Relaxed structures from a DFT study of these cases:
- W on Ga's site near the interface of amorphous Al2O3 on amorphous InGa3Zn2O8
- W on Ga's site with added H near the interface of amorphous Al2O3 on amorphous InGa3Zn2O8

They can include metastable forms and reference structures, such as a clean host or a free molecule. Learned potentials proposed many of the starting structures, and made any amorphous part.

A periodic cell (Al52Ga29In10O158WZn20, charge -1), relaxed in r2SCAN:
270
Lattice="11 0 0 0 11 0 0 0 25.3497" pbc="T T T"
Ga 8.36 3.907 0.223
O 7.874 9.387 0.194
O 0.287 9.911 0.266
In 2.498 3.903 0.459
Zn 7.613 0.356 0.716
Zn 3.613 0.659 0.69
O 5.584 7.191 0.683
Ga 9.589 9.091 0.908
Ga 5.526 5.229 0.962
Ga 3.44 7.355 1.001
O 3.672 5.477 1.148
O 8.965 5.467 1.107
O 5.786 3.192 1.204
In -0.001 6.188 1.242
O 1.517 7.737 1.18
O 8.979 2.807 1.583
O 2.999 2.27 1.662
Zn 10.919 2.849 1.714
O 3.309 10.057 1.695
O 0.364 0.97 1.779
Zn 1.442 9.732 1.9
O 6.275 0.346 2.138
O 9 10.56 2.096
O 0.831 4.442 2.277
O 9.865 7.791 2.29
Ga 6.03 2.081 2.615
Zn 8.302 6.379 2.732
O 5.998 5.499 2.788
O 3.937 7.797 2.787
O 7.254 7.989 3.022
Ga 10.273 0.361 3.193
Zn 8.727 3.604 3.293
Ga 5.633 7.272 3.342
Ga 2.819 1.981 3.445
Ga 3.859 9.82 3.43
In 7.296 10.004 3.427
O 0.389 9.817 3.597
O 0.962 6.7 3.803
O 7.272 2.426 3.933
O 4.639 2.507 3.858
Zn 4.78 4.548 3.912
Ga 10.72 8.053 3.918
Ga 1.285 4.792 4.046
O 2.86 0.3 4.093
O 9.985 1.902 4.247
O 8.722 5.218 4.253
Zn 2.785 7.129 4.338
O 5.44 9.742 4.355
O 1.764 2.943 4.548
O 3.118 5.215 4.693
O 8.711 10.684 4.849
O 3.006 8.886 5.055
Zn 1.632 10.291 5.136
Ga 8.291 1.504 5.223
O 5.231 7.195 5.174
Ga 5.459 2.397 5.574
O 5.865 4.217 5.618
O 10.015 7.967 5.575
Zn 10.681 2.928 5.844
O 0.519 4.705 5.776
Ga 4.717 8.84 5.962
O 6.636 1.09 6.104
In 7.797 4.961 6.147
Zn 4.798 5.84 6.419
O 8.728 2.866 6.495
In 2.446 3.876 6.528
Zn 10.726 6.32 6.531
In 9.088 9.516 6.621
O 4.011 2.397 6.742
O 0.579 10.284 6.703
O 4.58 10.393 7.009
O 7.047 9.084 7.091
O 0.95 2.492 7.391
O 9.172 5.733 7.419
O 1.296 7.07 7.406
Ga 6.375 10.776 7.452
O 6.328 5.925 7.643
Zn 1.537 0.644 7.652
O 3.659 5.094 7.819
O 4.269 7.955 7.814
Ga 0.807 8.754 7.802
O 8.707 0.213 7.981
Ga 4.418 1.83 8.444
In 8.001 2.235 8.489
O 10.042 8.867 8.473
Zn 2.809 6.748 8.592
O 6.114 1.144 8.738
In 6.29 7.772 8.709
Ga 3.88 9.698 8.664
O 3.114 0.628 8.845
Ga 5.45 4.737 8.913
O 2.066 9.312 8.986
Ga 0.367 2.704 9.165
O 7.166 4.013 9.246
Zn 8.916 5.131 9.191
O 9.665 3.217 9.528
O 0.255 0.833 9.575
O 5.559 9.644 9.56
Ga 9.605 10.858 9.618
O 4.49 3.214 9.659
O 1.615 3.891 9.851
O 7.861 7.218 9.979
Ga 9.566 7.898 10.035
O 5.296 6.086 10.213
O 10.306 6.243 10.201
Zn 1.858 10.941 10.288
O 8.247 0.92 10.523
Zn 6.346 0.106 10.617
O 2.449 6.833 10.709
Ga 3.088 3.257 10.826
O 10.065 9.524 10.901
In 0.821 5.333 11.184
Zn 7.179 5.808 11.213
O 3.048 9.833 11.305
O 2.441 1.67 11.502
In 9.093 2.537 11.614
Ga 4.188 6.335 11.681
Ga 2.249 8.35 11.91
O 5.382 0.945 12.132
O 10.948 3.369 12.118
O 8.149 4.414 12.112
O 3.459 4.594 12.08
Zn 3.653 0.208 12.511
O 6.078 6.824 12.561
Ga 1.021 1.517 12.741
O 8.468 8.509 12.673
O 10.305 0.738 12.773
Ga 10.115 9.682 12.779
O 3.527 7.509 13.009
O 0.669 8.414 12.973
O 0.614 5.628 13.253
W 6.824 8.345 13.357
O 1.948 0.036 13.511
Ga 6.22 1.836 13.457
O 8.087 2.052 13.648
O 6.024 3.653 13.695
Al 0.135 4.033 13.849
Zn 4.154 4.136 13.781
Al 7.837 4.126 13.827
O 1.324 2.721 14.054
O 6.596 10.049 14.066
Al 0.681 7.091 14.197
O 9.517 4.036 14.598
O 9.711 10.077 14.564
Ga 9.411 0.951 14.688
O 7.492 5.601 14.839
Al 3.734 7.531 14.835
O 4.205 5.731 15.014
O 5.765 7.688 15.078
O 3.399 9.328 15.133
O 5.516 1.427 15.197
O 2.065 6.824 15.222
O 10.306 7.302 15.245
Al 2.031 10.484 15.153
O 3.289 3.458 15.517
Al 6.447 10.955 15.546
Al 5.869 5.851 15.636
Al 8.768 6.535 15.74
Al 1.501 2.517 15.823
O 0.816 4.307 15.828
Al 2.513 5.161 15.834
O 10.542 1.933 15.92
O 8.065 0.427 16.034
Al 10.002 8.994 15.969
O 2.321 0.961 16.071
O 0.731 9.64 16.071
Al 4.79 2.766 16.216
O 8.345 8.239 16.224
Al 9.854 3.619 16.389
O 5.821 4.186 16.519
O 5.733 9.818 16.637
Al 6.651 8.259 16.77
Al 4.074 9.347 16.788
O 9.05 5.237 16.948
O 8.148 2.934 16.987
O 4.061 7.627 17.005
O 6.724 6.424 17.188
Al 7.363 4.486 17.364
Al 8.043 1.295 17.571
O 2.616 5.314 17.586
O 4.363 1.99 17.7
O 2.946 10.217 17.695
O 1.621 2.607 17.77
Al 1.201 9.647 17.809
Al 2.748 1.048 17.935
O 10.412 3.519 18.203
Al 2.912 6.971 18.159
O 10.29 9.16 18.16
O 1.476 7.976 18.26
O 6.599 0.662 18.357
Al 1.267 4.365 18.371
O 9.451 0.883 18.542
Al 0.014 1.851 18.547
O 6.926 8.564 18.513
O 0.978 0.259 18.589
O 0.207 5.771 18.609
Al 9.547 5.1 18.967
Al 7.334 6.868 18.966
Al 10.831 7.475 18.993
O 7.591 4.825 19.09
O 9.079 6.903 19.121
Al 5.198 1.589 19.244
Al 6.448 10.083 19.43
Al 9.549 10.299 19.373
O 4.781 9.378 19.642
O 3.455 0.968 19.698
O 3.543 6.805 19.776
O 6.058 2.93 20.141
O 1.975 4.272 20.08
O 6.037 6.462 20.11
O 8.051 10.149 20.24
O 0.565 1.942 20.257
Al 1.08 0.194 20.491
Al 6.224 4.719 20.54
O 5.774 0.482 20.638
Al 4.986 7.859 20.634
O 2.172 9.764 20.591
O 9.877 4.718 20.681
O 0.266 7.521 20.709
Al 3.851 10.488 20.69
Al 3.031 5.518 20.841
O 10.533 10.37 20.797
Al 1.404 3.057 21.266
O 4.452 4.609 21.386
Al 6.657 1.824 21.501
Al 0.131 5.843 21.562
Al 1.809 8.18 21.55
O 6.344 8.649 21.561
O 1.891 6.275 21.943
O 3.677 8.232 21.88
Al 7.707 9.612 21.901
O 8.339 2.366 21.955
O 7.271 4.898 22.033
Al 8.953 4.23 22.145
O 1.106 0.446 22.283
O 2.778 2.474 22.269
O 0.507 4.01 22.406
O 3.995 10.944 22.49
Al 10.719 10.213 22.612
Al 4.215 3.423 22.684
O 9.189 9.076 22.719
O 7.189 0.142 22.84
O 5.706 2.488 22.848
O 9.845 6.041 22.774
O 0.914 8.867 23.041
Al 2.577 0.85 23.067
Al 6.649 5.782 23.449
O 5.078 6.404 23.367
Al 8.546 1.417 23.468
Al 4.289 7.922 23.482
Al 5.462 10.822 23.526
Al 9.317 7.49 23.553
O 10.029 0.502 23.878
O 9.322 3.739 23.925
O 7.644 7.133 24.034
Al 0.088 3.969 24.083
O 5.467 9.155 24.125
O 4.1 3.516 24.439
O 2.961 8.025 24.626
O 2.159 0.563 24.713
Al 5.751 2.612 24.777
O 6.689 4.595 24.823
Al 1.138 8.406 24.785
O 5.155 0.887 24.885
O 7.574 1.939 24.86
O 0.971 5.181 24.981
O 10.352 7.717 24.972
O 0.557 2.6 25.093
Al 6.651 8.217 25.074
Al 0.454 0.762 25.257

A periodic cell (Al52Ga29In10O158WZn20, net moment 1 μB), relaxed in r2SCAN:
270
Lattice="11 0 0 0 11 0 0 0 25.3497" pbc="T T T"
O 7.868 9.384 0.185
Ga 8.334 3.914 0.262
O 0.289 9.917 0.267
In 2.51 3.907 0.452
Zn 7.561 0.332 0.65
Zn 3.618 0.662 0.689
O 5.583 7.196 0.664
Ga 9.588 9.103 0.9
Ga 5.529 5.242 0.959
Ga 3.443 7.362 1.004
O 3.674 5.482 1.148
O 8.963 5.486 1.08
O 5.806 3.209 1.195
In 0.001 6.202 1.231
O 1.52 7.745 1.181
O 9.008 2.826 1.593
O 3.005 2.276 1.662
Zn 10.947 2.863 1.722
O 3.306 10.069 1.706
O 0.374 0.981 1.782
Zn 1.441 9.728 1.904
O 6.279 0.363 2.13
O 8.997 10.566 2.082
O 0.83 4.471 2.279
O 9.863 7.797 2.282
Ga 6.033 2.096 2.608
Zn 8.299 6.39 2.718
O 5.996 5.514 2.789
O 3.94 7.803 2.792
O 7.253 7.995 3.023
Ga 10.266 0.369 3.177
Zn 8.743 3.611 3.303
Ga 2.814 1.991 3.444
Ga 5.633 7.285 3.36
Ga 3.858 9.839 3.439
In 7.298 10.015 3.403
O 0.381 9.826 3.597
O 4.636 2.529 3.848
O 0.956 6.724 3.825
O 7.267 2.455 3.93
Zn 4.765 4.568 3.902
Ga 10.704 8.067 3.916
Ga 1.278 4.817 4.048
O 2.856 0.316 4.11
O 9.977 1.906 4.239
O 8.727 5.236 4.244
Zn 2.783 7.149 4.34
O 5.446 9.753 4.35
O 1.752 2.962 4.538
O 3.111 5.233 4.702
O 8.694 10.696 4.844
O 3.013 8.902 5.066
Zn 1.623 10.29 5.137
Ga 8.28 1.516 5.212
O 5.236 7.207 5.195
Ga 5.45 2.419 5.561
O 5.852 4.242 5.621
O 9.986 7.979 5.571
Zn 10.683 2.927 5.821
O 0.503 4.715 5.779
Ga 4.733 8.864 5.961
O 6.624 1.114 6.09
In 7.78 4.974 6.126
Zn 4.784 5.849 6.434
O 8.724 2.882 6.485
In 2.428 3.887 6.52
Zn 10.688 6.326 6.514
In 9.069 9.527 6.611
O 3.993 2.416 6.72
O 0.544 10.286 6.694
O 4.59 10.403 7.024
O 7.024 9.088 7.073
O 0.936 2.484 7.375
O 9.117 5.782 7.411
O 1.23 7.095 7.415
Ga 6.393 10.804 7.439
Zn 1.52 0.637 7.639
O 6.287 5.933 7.694
O 3.624 5.106 7.826
O 4.252 7.969 7.846
Ga 0.767 8.78 7.821
O 8.629 0.211 7.974
Ga 4.386 1.842 8.416
In 7.992 2.256 8.471
Zn 2.764 6.766 8.545
O 10.009 8.941 8.533
O 6.089 1.183 8.713
In 6.279 7.808 8.698
Ga 3.876 9.714 8.676
O 3.091 0.637 8.836
Ga 5.423 4.736 8.941
O 2.049 9.323 8.984
Ga 0.334 2.682 9.14
Zn 8.871 5.137 9.17
O 7.143 4.013 9.268
O 9.647 3.232 9.518
O 0.211 0.809 9.557
O 5.551 9.672 9.593
Ga 9.563 10.832 9.616
O 4.443 3.211 9.655
O 1.556 3.881 9.848
O 7.802 7.277 10.021
Ga 9.522 7.91 10.067
O 10.242 6.246 10.181
O 5.264 6.018 10.32
Zn 1.835 10.936 10.279
O 8.228 0.946 10.508
Zn 6.312 0.219 10.55
O 2.334 6.828 10.7
Ga 3.022 3.222 10.8
O 9.929 9.52 10.989
In 0.702 5.289 11.195
Zn 7.143 5.829 11.219
O 3.044 9.823 11.3
O 2.392 1.634 11.479
In 9.068 2.558 11.6
Ga 3.962 6.25 11.584
Ga 2.239 8.357 11.927
O 5.371 0.966 12.118
O 10.911 3.379 12.145
O 3.346 4.532 12.095
O 8.142 4.454 12.11
Zn 3.646 0.218 12.491
O 6.199 7.085 12.511
O 10.309 0.723 12.802
Ga 1.016 1.497 12.76
Ga 10.185 9.682 12.85
O 3.544 7.454 12.967
O 8.7 8.275 12.987
O 0.701 8.425 13.028
O 0.556 5.645 13.267
Ga 6.223 1.862 13.435
O 1.963 0.021 13.514
O 8.089 2.07 13.631
W 7.017 8.25 13.582
O 6.032 3.681 13.694
Zn 4.155 4.136 13.766
Al 7.85 4.144 13.821
Al 0.137 4.038 13.885
O 1.335 2.72 14.044
O 6.611 10.028 13.985
Al 0.67 7.087 14.24
O 9.506 4.038 14.626
O 9.747 10.091 14.627
Ga 9.419 0.957 14.695
O 7.512 5.671 14.792
Al 3.737 7.508 14.799
O 4.247 5.733 15.003
O 5.83 7.662 15.123
O 3.443 9.3 15.111
O 5.519 1.407 15.161
O 2.092 6.802 15.206
Al 2.075 10.472 15.156
O 10.351 7.29 15.367
O 3.315 3.459 15.507
Al 6.455 10.931 15.499
Al 5.893 5.821 15.672
Al 1.517 2.513 15.814
O 0.839 4.306 15.805
Al 2.533 5.148 15.832
Al 8.799 6.51 15.782
O 10.556 1.933 15.917
O 8.051 0.431 16.012
Al 10.034 9.003 16.041
O 2.352 0.965 16.054
O 8.292 8.249 16.105
O 0.786 9.618 16.064
Al 4.808 2.742 16.202
Al 9.837 3.583 16.407
O 5.856 4.163 16.508
O 5.764 9.795 16.607
Al 6.656 8.238 16.828
Al 4.105 9.328 16.784
O 8.149 2.899 17.017
O 9.036 5.199 16.963
O 4.094 7.61 17.012
O 6.751 6.398 17.212
Al 7.366 4.44 17.414
Al 8.028 1.252 17.581
O 2.635 5.305 17.58
O 4.394 1.983 17.695
O 2.973 10.218 17.659
O 1.637 2.6 17.756
Al 1.245 9.642 17.795
Al 2.773 1.048 17.924
O 10.27 9.143 18.091
O 10.426 3.504 18.201
Al 2.928 6.961 18.159
O 1.492 7.976 18.267
O 6.602 0.616 18.376
Al 1.287 4.353 18.369
O 9.471 0.86 18.507
Al 0.026 1.832 18.53
O 6.964 8.538 18.541
O 0.993 0.241 18.57
O 0.224 5.761 18.576
Al 9.572 5.086 18.956
Al 7.347 6.833 19.008
Al 10.851 7.455 18.983
O 7.609 4.802 19.124
O 9.097 6.887 19.099
Al 5.22 1.561 19.25
Al 9.562 10.289 19.355
Al 6.448 10.023 19.509
O 4.751 9.342 19.591
O 3.445 0.962 19.683
O 3.545 6.782 19.776
O 1.977 4.265 20.08
O 6.032 6.422 20.121
O 0.574 1.928 20.239
O 6.086 2.873 20.177
O 8.08 10.196 20.247
Al 1.102 0.181 20.473
O 5.724 0.431 20.634
Al 6.221 4.667 20.562
Al 4.975 7.837 20.606
O 2.189 9.754 20.583
O 9.905 4.734 20.671
O 0.271 7.5 20.706
Al 3.875 10.484 20.674
Al 3.038 5.502 20.85
O 10.563 10.334 20.767
Al 1.411 3.038 21.256
O 4.456 4.582 21.385
O 6.376 8.689 21.423
Al 1.817 8.182 21.546
Al 6.689 1.717 21.565
Al 0.149 5.831 21.574
O 8.369 2.386 21.939
O 3.69 8.221 21.87
Al 7.71 9.655 21.907
O 7.286 4.897 22.037
O 1.901 6.269 21.952
Al 8.96 4.238 22.105
O 1.1 0.449 22.266
O 2.78 2.462 22.267
O 0.512 3.993 22.399
O 3.979 10.931 22.491
Al 10.719 10.228 22.6
Al 4.224 3.398 22.682
O 9.192 9.095 22.726
O 7.111 0.156 22.779
O 9.85 5.994 22.807
O 5.717 2.481 22.859
O 0.914 8.872 23.034
Al 2.57 0.837 23.058
O 5.082 6.401 23.346
Al 6.653 5.785 23.44
Al 9.326 7.49 23.542
Al 4.282 7.911 23.477
Al 5.453 10.821 23.513
Al 8.76 1.734 23.556
O 10.071 0.566 23.898
O 9.342 3.606 23.914
O 7.647 7.145 24.002
Al 0.115 3.972 24.08
O 5.481 9.14 24.08
O 4.107 3.509 24.437
O 2.963 8.03 24.626
O 2.168 0.559 24.709
Al 5.755 2.602 24.77
O 6.707 4.614 24.819
Al 1.141 8.418 24.78
O 5.177 0.869 24.899
O 7.581 1.965 24.869
O 0.973 5.195 24.974
O 10.356 7.724 24.963
O 0.596 2.618 25.103
Al 6.652 8.215 25.052
Al 0.473 0.769 25.264

A periodic cell (Al52Ga29In10O158WZn20, charge +1), relaxed in r2SCAN:
270
Lattice="11 0 0 0 11 0 0 0 25.3497" pbc="T T T"
Ga 8.375 3.904 0.214
O 7.874 9.395 0.212
O 0.29 9.919 0.276
In 2.519 3.907 0.438
Zn 7.593 0.351 0.708
Zn 3.622 0.683 0.676
O 5.609 7.2 0.708
Ga 5.547 5.231 0.95
Ga 9.593 9.104 0.913
Ga 3.447 7.344 0.977
O 8.973 5.46 1.137
O 5.796 3.2 1.195
O 3.69 5.473 1.154
In 0.001 6.199 1.24
O 1.528 7.741 1.191
O 9.014 2.812 1.575
O 2.997 2.285 1.665
Zn 10.953 2.861 1.699
O 3.303 10.101 1.706
O 0.384 0.981 1.784
Zn 1.445 9.743 1.894
O 9.009 10.571 2.114
O 6.293 0.363 2.172
O 0.816 4.461 2.308
O 9.884 7.808 2.309
Ga 6.067 2.109 2.608
Zn 8.321 6.409 2.735
O 6.024 5.502 2.78
O 3.945 7.805 2.754
O 7.283 8.005 3.042
Ga 10.29 0.38 3.187
Zn 8.742 3.688 3.23
Ga 5.649 7.289 3.285
Ga 2.836 1.982 3.44
Ga 3.867 9.846 3.418
In 7.314 10.017 3.445
O 0.406 9.84 3.612
O 4.656 2.531 3.84
O 7.324 2.501 3.894
Zn 4.798 4.565 3.891
O 0.939 6.697 3.858
Ga 10.729 8.083 3.933
O 2.895 0.32 4.142
Ga 1.277 4.79 4.065
Zn 2.789 7.109 4.235
O 10.028 1.896 4.284
O 8.759 5.249 4.268
O 5.442 9.692 4.335
O 1.788 2.944 4.558
O 3.131 5.211 4.694
O 8.739 10.691 4.861
O 2.979 8.858 4.998
O 5.25 7.158 5.129
Zn 1.647 10.284 5.142
Ga 8.31 1.534 5.174
Ga 5.459 2.394 5.547
O 5.877 4.205 5.625
O 10.076 8.034 5.619
O 0.545 4.7 5.817
O 6.608 1.012 5.882
Zn 10.662 2.947 5.877
Ga 4.656 8.771 5.891
In 7.801 4.949 6.132
Zn 4.787 5.832 6.392
O 8.699 2.87 6.497
In 2.483 3.832 6.487
Zn 10.747 6.346 6.516
O 4.038 2.373 6.742
In 9.182 9.594 6.661
O 0.693 10.239 6.772
O 4.572 10.321 6.95
O 7.154 9.153 7.186
Ga 6.346 10.796 7.282
O 0.99 2.491 7.397
O 9.152 5.806 7.373
O 1.264 7.054 7.526
O 6.322 5.92 7.62
Zn 1.552 0.653 7.702
O 4.23 7.895 7.705
O 3.67 5.042 7.794
O 8.996 0.316 7.917
Ga 0.841 8.746 7.924
Ga 4.508 1.795 8.438
O 6.201 1.148 8.52
In 8.066 2.2 8.544
Zn 2.839 6.672 8.584
In 6.288 7.762 8.649
O 10.082 8.927 8.569
Ga 3.861 9.634 8.577
O 3.187 0.599 8.808
Ga 5.492 4.715 8.893
Zn 8.954 5.18 9.137
O 2.099 9.296 9.133
Ga 0.426 2.73 9.168
O 7.215 4.021 9.209
O 9.768 3.353 9.469
O 0.411 0.859 9.612
O 4.543 3.186 9.645
O 5.395 9.459 9.6
Ga 9.719 10.925 9.621
O 1.67 3.919 9.863
O 7.842 7.249 9.969
Ga 9.534 7.945 10.096
O 5.277 6.063 10.172
O 10.303 6.302 10.223
Zn 2.076 0.015 10.344
O 8.484 1.101 10.399
O 2.479 6.83 10.705
Ga 3.149 3.273 10.812
O 9.958 9.57 10.987
In 0.821 5.353 11.162
Zn 7.17 5.837 11.188
O 2.467 1.71 11.523
O 3.215 9.883 11.462
Zn 5.531 9.866 11.464
In 9.115 2.635 11.575
Ga 4.208 6.298 11.69
Ga 2.334 8.361 11.882
O 10.975 3.42 12.119
O 8.154 4.463 12.086
O 3.484 4.579 12.083
O 5.267 0.79 12.303
O 5.979 6.775 12.529
O 10.329 0.837 12.725
Ga 0.992 1.669 12.703
Zn 3.517 0.329 12.791
O 8.305 8.264 12.769
Ga 10.389 9.891 12.76
O 0.737 8.468 12.919
O 3.526 7.492 13.019
O 0.62 5.678 13.209
W 6.668 8.353 13.322
Ga 6.213 1.809 13.443
O 1.762 0.068 13.531
O 8.083 2.067 13.609
O 6.021 3.638 13.633
Zn 4.156 4.129 13.805
Al 7.819 4.153 13.796
Al 0.156 4.104 13.885
O 1.388 2.809 14.03
O 6.656 10.03 14.114
Al 0.692 7.135 14.154
O 9.689 10.104 14.448
O 9.502 4.082 14.569
Ga 9.38 0.993 14.662
O 7.471 5.666 14.767
Al 3.7 7.542 14.858
O 4.195 5.744 15.012
O 5.75 7.699 15.044
O 3.362 9.367 15.094
O 5.548 1.447 15.222
O 2.041 6.84 15.209
O 10.291 7.33 15.169
Al 1.973 10.509 15.181
O 3.298 3.476 15.531
Al 5.863 5.857 15.631
Al 6.462 10.976 15.582
Al 8.779 6.523 15.698
O 10.542 1.97 15.839
Al 1.504 2.549 15.809
O 0.804 4.345 15.785
Al 2.508 5.182 15.83
Al 9.954 9.016 15.862
O 8.103 0.412 16.037
O 2.318 0.993 16.047
O 8.311 8.245 16.116
O 0.657 9.672 16.062
Al 4.795 2.773 16.231
Al 9.837 3.628 16.375
O 5.841 4.195 16.485
O 5.717 9.811 16.617
Al 6.653 8.271 16.775
Al 4.048 9.376 16.765
O 9.03 5.244 16.911
O 4.02 7.648 16.943
O 8.145 2.93 16.962
O 6.706 6.446 17.169
Al 7.366 4.481 17.364
Al 8.05 1.3 17.577
O 2.607 5.332 17.576
O 4.351 2.003 17.706
O 2.898 10.229 17.652
O 1.606 2.631 17.752
Al 1.144 9.658 17.815
Al 2.73 1.062 17.938
Al 2.9 6.992 18.145
O 10.395 3.53 18.184
O 1.461 7.987 18.238
O 10.285 9.173 18.204
O 6.592 0.662 18.33
Al 1.275 4.383 18.386
O 9.454 0.905 18.548
O 6.949 8.58 18.5
O 0.972 0.286 18.587
Al 0.009 1.876 18.572
O 0.203 5.777 18.608
Al 9.55 5.104 18.98
Al 7.335 6.876 18.963
Al 10.824 7.487 18.997
O 7.594 4.831 19.079
O 9.077 6.901 19.106
Al 5.192 1.593 19.245
Al 6.45 10.088 19.44
Al 9.551 10.32 19.391
O 4.774 9.385 19.611
O 3.448 0.963 19.691
O 3.55 6.817 19.752
O 6.06 2.935 20.137
O 1.992 4.284 20.079
O 6.04 6.47 20.101
O 8.051 10.172 20.244
O 0.576 1.965 20.266
Al 1.085 0.211 20.498
Al 6.222 4.726 20.542
O 5.777 0.488 20.627
Al 4.985 7.87 20.614
O 2.166 9.769 20.585
O 9.884 4.721 20.688
O 0.263 7.526 20.711
Al 3.848 10.483 20.685
Al 3.042 5.538 20.835
O 10.533 10.399 20.811
Al 1.424 3.074 21.273
O 4.462 4.628 21.388
Al 6.666 1.826 21.497
Al 1.805 8.19 21.548
O 6.343 8.673 21.53
Al 0.141 5.851 21.57
O 1.903 6.294 21.937
O 3.684 8.243 21.866
Al 7.713 9.622 21.9
O 8.346 2.375 21.957
O 7.276 4.909 22.03
Al 8.954 4.234 22.146
O 1.116 0.457 22.289
O 2.795 2.481 22.269
O 0.535 4.035 22.41
O 4.004 10.948 22.486
Al 10.724 10.226 22.617
Al 4.23 3.433 22.679
O 9.193 9.089 22.725
O 7.195 0.152 22.839
O 5.716 2.492 22.846
O 9.857 6.046 22.786
O 0.914 8.874 23.046
Al 2.589 0.857 23.065
Al 6.659 5.794 23.446
O 5.085 6.417 23.392
Al 8.557 1.425 23.468
Al 4.293 7.935 23.47
Al 5.47 10.828 23.521
Al 9.328 7.501 23.553
O 10.04 0.513 23.889
O 9.338 3.742 23.925
O 7.654 7.145 24.033
Al 0.101 3.984 24.081
O 5.476 9.16 24.12
O 4.118 3.522 24.436
O 2.966 8.032 24.623
O 2.169 0.568 24.712
Al 5.766 2.615 24.768
O 6.709 4.606 24.821
Al 1.141 8.415 24.787
O 5.18 0.886 24.893
O 7.587 1.948 24.866
O 0.982 5.188 24.998
O 10.353 7.725 24.986
O 0.583 2.614 25.091
Al 6.657 8.223 25.07
Al 0.463 0.772 25.249
